Relaxed surfaces of ErPbBiO4 (P42/m)

Miller indices refer to the conventional cell with roughly a = 8.9 Å, c = 6.7 Å. A slab's termination, or an adsorbate's site, needn't be the most stable one. Unless it was free, the lattice is the bulk crystal's, which may come from another functional.

A (110) slab (8 Bi, 8 Er, 32 O and 8 Pb atoms), relaxed in r2SCAN with the first 16 atoms held:
56
Lattice="6.6699 0 0 0 12.6854 0 0 0 28.163" pbc="T T F"
Bi 3.335 6.222 11.872
Pb 0 12.587 12.075
O 0 3.061 12.383
O 3.335 3.508 12.353
O 1.574 9.653 13.15
O 5.096 9.653 13.15
Pb 3.335 2.006 13.983
Bi 0 8.553 13.961
Bi 0 4.133 14.202
Pb 3.335 10.679 14.18
O 1.574 3.033 15.013
O 5.096 3.033 15.013
O 3.335 9.178 15.81
O 0 9.625 15.78
Pb 0 0.099 16.088
Bi 3.335 6.463 16.291
Bi 0 10.57 8.24
Pb 3.335 7.913 8.319
O 1.612 9.331 8.611
O 5.058 9.331 8.611
O 3.335 2.476 9.608
O 0 3.75 9.58
Pb 0 5.992 9.569
Bi 3.335 0.287 9.909
O 0 10.922 10.312
O 3.335 8.031 10.575
O 1.842 5.436 10.748
O 4.828 5.436 10.748
Er 1.666 3.166 10.825
Er 5.004 3.166 10.825
Er 1.667 9.488 10.967
Er 5.003 9.488 10.967
O 3.335 10.933 11.024
O 1.659 0.887 11.051
O 5.011 0.887 11.051
O 0 8.142 11.279
O 0 4.543 16.884
O 3.335 1.753 17.139
O 1.659 11.799 17.112
O 5.011 11.799 17.112
Er 1.667 3.197 17.196
Er 5.003 3.197 17.196
Er 1.666 9.519 17.338
Er 5.004 9.519 17.338
O 1.842 7.249 17.415
O 4.828 7.249 17.415
O 3.335 4.655 17.588
O 0 1.763 17.851
Bi 3.335 12.398 18.254
Pb 0 6.693 18.594
O 0 8.936 18.583
O 3.335 10.209 18.556
O 1.612 3.355 19.552
O 5.058 3.355 19.552
Pb 3.335 4.772 19.844
Bi 0 2.115 19.923

A (110) slab (8 Bi, 8 Er, 32 O and 8 Pb atoms), relaxed in r2SCAN with the first 16 atoms held:
56
Lattice="6.6699 0 0 0 12.6854 0 0 0 27.7677" pbc="T T F"
Bi 3.335 6.222 11.674
Pb 0 12.587 11.877
O 0 3.061 12.185
O 3.335 3.508 12.155
O 1.574 9.653 12.952
O 5.096 9.653 12.952
Pb 3.335 2.006 13.785
Bi 0 8.553 13.764
Bi 0 4.133 14.004
Pb 3.335 10.679 13.983
O 1.574 3.033 14.815
O 5.096 3.033 14.815
O 3.335 9.178 15.613
O 0 9.625 15.582
Pb 0 0.099 15.89
Bi 3.335 6.463 16.094
Bi 0 10.807 8.148
Pb 3.335 5.006 8.437
O 1.517 9.546 8.512
O 5.153 9.546 8.512
O 3.335 3.033 9.222
O 0 3.769 9.432
Pb 0 6.262 9.366
Bi 3.335 12.662 9.738
O 1.959 5.437 10.328
O 4.711 5.437 10.328
O 0 10.979 10.374
Er 1.634 3.126 10.658
Er 5.035 3.126 10.658
O 3.335 8.008 10.658
Er 1.671 9.397 10.655
Er 4.999 9.397 10.655
O 1.743 0.897 10.762
O 4.927 0.897 10.762
O 3.335 10.93 10.881
O 0 7.952 11.002
O 0 4.733 16.766
O 3.335 1.755 16.887
O 1.743 11.788 17.005
O 4.927 11.788 17.005
Er 1.671 3.288 17.113
Er 4.999 3.288 17.113
O 3.335 4.677 17.11
Er 1.634 9.56 17.11
Er 5.035 9.56 17.11
O 0 1.706 17.394
O 1.959 7.248 17.44
O 4.711 7.248 17.44
Bi 3.335 0.023 18.03
O 0 8.917 18.336
Pb 0 6.423 18.402
O 3.335 9.652 18.546
O 1.517 3.14 19.256
O 5.153 3.14 19.256
Pb 3.335 7.68 19.33
Bi 0 1.879 19.62

A (111) slab (12 Bi, 12 Er, 48 O and 12 Pb atoms), relaxed in r2SCAN:
84
Lattice="11.1779 0 0 3.9799 10.4454 0 0 0 28.9256" pbc="T T F"
Pb 6.178 4.285 7.626
O 4.428 5.558 7.622
Pb 9.092 7.703 8.122
O 4.731 2.245 8.589
O 11.152 8.988 8.559
O 8.275 9.664 8.741
Er 6.17 0.562 8.803
O 7.644 2.099 8.784
O 7.038 6.122 8.78
Bi 2.8 1.642 8.996
Er 2.882 5.423 8.993
Bi 5.516 7.434 9.29
O 2.233 3.566 9.709
O 12.203 6.279 9.712
Bi 9.417 1.954 9.828
O 9.918 3.939 9.762
O 4.207 6.209 10.437
O 9.509 7.549 10.438
Bi 11.551 8.16 10.408
O 6.159 0.105 10.857
O 3.05 0.872 10.917
Er 11.674 4.372 10.981
O 6.54 8.015 11.023
Er 8.212 9.453 10.995
Pb 8.354 5.47 11.181
O 8.487 2.141 11.712
O 11.443 2.388 11.907
Pb 6.304 1.952 12.176
O 10.187 4.992 12.499
Pb 4.159 5.196 12.533
O 13.056 5.042 12.669
Pb 2.038 1.537 12.874
O 7.071 6.012 13.219
Er 6.176 8.045 13.221
O 8.05 9.296 13.183
Er 9.816 2.933 13.321
O 5.021 9.998 13.394
O 4.157 7.145 13.502
Bi 14.179 9.612 13.818
O 6.427 0.67 14.023
O 7.843 3.331 14.349
Bi 11.922 5.632 14.32
O 9.771 1.104 14.577
Bi 9.672 9.248 14.606
O 11.187 3.765 14.903
Bi 7.415 5.269 15.108
O 6.259 7.736 15.424
O 5.395 4.883 15.531
Er 7.799 1.502 15.605
O 2.366 5.585 15.742
Er 4.24 6.835 15.704
O 14.523 8.869 15.707
Pb 4.399 2.899 16.052
O 8.538 9.839 16.257
Pb 6.257 9.684 16.393
O 11.407 9.888 16.427
Pb 11.31 2.483 16.75
O 6.171 2.047 17.019
O 9.127 2.294 17.214
Pb 13.24 9.411 17.745
Er 5.94 0.063 17.944
Er 2.204 5.428 17.93
O 3.876 6.865 17.903
O 3.386 3.563 18.008
O 11.455 4.331 18.068
Bi 10.043 6.721 18.517
O 12.085 7.331 18.488
O 6.209 8.672 18.488
Bi 8.197 2.481 19.098
O 7.697 0.496 19.164
O 4.203 0.869 19.216
O 9.391 8.601 19.213
Bi 4.9 7.447 19.636
Bi 3.636 2.794 19.93
Er 7.534 9.458 19.933
O 9.97 2.337 20.142
Er 11.444 3.873 20.123
O 3.378 8.759 20.145
O 2.142 5.217 20.185
O 1.706 2.191 20.337
O 10.442 5.893 20.367
Pb 12.502 7.177 20.803
Pb 0.258 0.151 21.3
O 5.988 9.323 21.303

A (101) slab (8 Bi, 8 Er, 32 O and 8 Pb atoms), relaxed in r2SCAN with the first 22 atoms held:
56
Lattice="8.9699 0 0 0 11.1779 0 0 0 25.1655" pbc="T T F"
Pb 7.481 4.887 10.711
O 5.267 4.961 10.657
Bi 2.837 10.373 10.788
Er 0 1.372 11.239
Er 4.485 6.961 11.239
Bi 3.007 3.693 11.6
Pb 7.621 9.154 11.694
O 0.963 3.27 11.915
O 3.365 8.733 12.008
O 2.803 5.717 12.056
O 1.486 11.148 12.173
O 7.484 4.771 12.992
O 6.167 10.203 13.109
O 5.605 7.187 13.157
O 8.007 1.472 13.251
Pb 1.349 6.765 13.471
Bi 5.963 1.049 13.566
Er 0 3.37 13.927
Er 4.485 8.959 13.927
Bi 6.133 5.547 14.377
Pb 1.489 11.032 14.454
O 3.703 10.959 14.508
O 7.929 0.994 7.609
O 5.489 3.17 7.826
O 6.287 6.115 8.16
Bi 6.192 8.127 8.224
O 8.222 8.546 8.153
Pb 0.815 2.795 8.353
Er 4.581 4.901 8.635
Er 8.926 10.507 8.607
Bi 6.296 1.57 8.752
O 3.544 6.873 9.182
Pb 1.395 7.064 9.349
O 1.283 0.983 9.44
O 2.67 3.904 9.553
O 1.508 9.257 9.668
O 7.762 2.729 9.91
O 6.098 8.206 10.351
O 7.796 10.901 10.351
O 1.174 5.019 14.814
O 2.872 7.714 14.815
O 1.208 2.013 15.256
O 7.462 6.663 15.497
O 6.3 0.838 15.613
O 7.687 3.759 15.725
Pb 7.574 8.855 15.816
O 5.426 9.047 15.983
Bi 2.674 3.172 16.414
Er 4.389 11.019 16.531
Er 0.044 5.412 16.559
Pb 8.155 1.947 16.813
Bi 2.778 7.793 16.941
O 0.748 7.374 17.012
O 2.683 9.805 17.006
O 3.481 1.572 17.339
O 1.041 3.748 17.557

A (121) slab (12 Bi, 12 Er, 48 O and 12 Pb atoms), relaxed in r2SCAN with the first 32 atoms held:
84
Lattice="11.1779 0 0 -3.2181 13.966 0 0 0 27.6374" pbc="T T F"
O 3.462 11.387 11.791
O 6.111 0.43 11.912
O 5.829 6.116 12.288
O 5.259 9.125 12.409
O 8.969 5.252 12.737
O -2.538 13.46 12.847
Er 6.969 4.303 12.963
O 1.96 8.988 12.976
Er 5.36 11.286 12.963
Bi 1.185 7.058 13.122
O 5.723 13.473 13.154
Pb -0.321 13.88 13.195
O 5.197 2.994 13.327
O 8.213 2.597 13.727
Pb 8.755 10.071 13.704
Bi 5.683 7.571 13.773
Pb 7.165 0.578 13.933
Bi 10.237 3.078 13.864
O 7.707 8.052 13.91
O -0.455 7.654 14.31
Pb 1.844 10.734 14.443
Bi 3.557 3.59 14.515
O 6.979 11.142 14.483
O 2.781 1.661 14.662
Er 8.951 6.346 14.674
Er 7.342 13.329 14.674
O 4.062 11.154 14.791
O 6.951 5.397 14.9
O 10.66 1.523 15.228
O 10.091 4.533 15.35
O -1.37 10.219 15.725
O -1.939 13.228 15.847
O 2.752 7.194 7.967
Bi 3.123 9.158 7.979
O 1.517 1.77 9.182
O 4.964 0.822 9.458
O 4.642 9.33 9.466
Er 2.939 0.22 9.599
O 1.73 9.248 9.591
Er 1.566 6.791 9.749
O 0.473 4.912 10.003
O -1.692 12.47 10.103
Pb 5.013 5.531 10.24
Bi 2.987 13.062 10.336
O 0.992 12.34 10.356
O 3.492 3.849 10.52
Pb 6.61 9.182 10.473
Pb -0.242 10.636 10.568
Bi 1.527 3.113 10.726
Pb 9.62 5.861 10.722
O 6.426 3.857 10.891
Bi 7.721 13.185 10.982
Er 5.027 2.262 11.14
O 2.992 7.042 11.193
Er 3.258 9.255 11.277
O 6.865 11.258 11.272
O 0.04 7.332 11.355
O 3 1.212 11.482
O 1.742 9.437 16.155
O 4.702 3.317 16.283
Er 1.483 1.394 16.36
O 1.75 3.607 16.445
O 5.837 13.357 16.365
Er -0.285 8.387 16.497
O 9.494 6.792 16.747
Bi 4.98 11.429 16.655
Pb 6.3 4.788 16.916
Bi 3.215 7.536 16.912
Pb 4.984 0.013 17.07
O 1.25 6.8 17.118
Pb 9.31 1.466 17.165
Bi -1.463 11.553 17.301
O 0.531 12.275 17.281
Pb -0.271 5.118 17.397
O 3.216 12.145 17.534
O 4.268 5.737 17.635
Er 3.175 3.858 17.889
O 3.012 1.401 18.046
Er 1.803 10.429 18.038
O 0.1 1.319 18.171
O -0.222 9.827 18.18
O 3.224 8.878 18.456
Bi 1.619 1.491 19.659
O 1.989 3.455 19.671
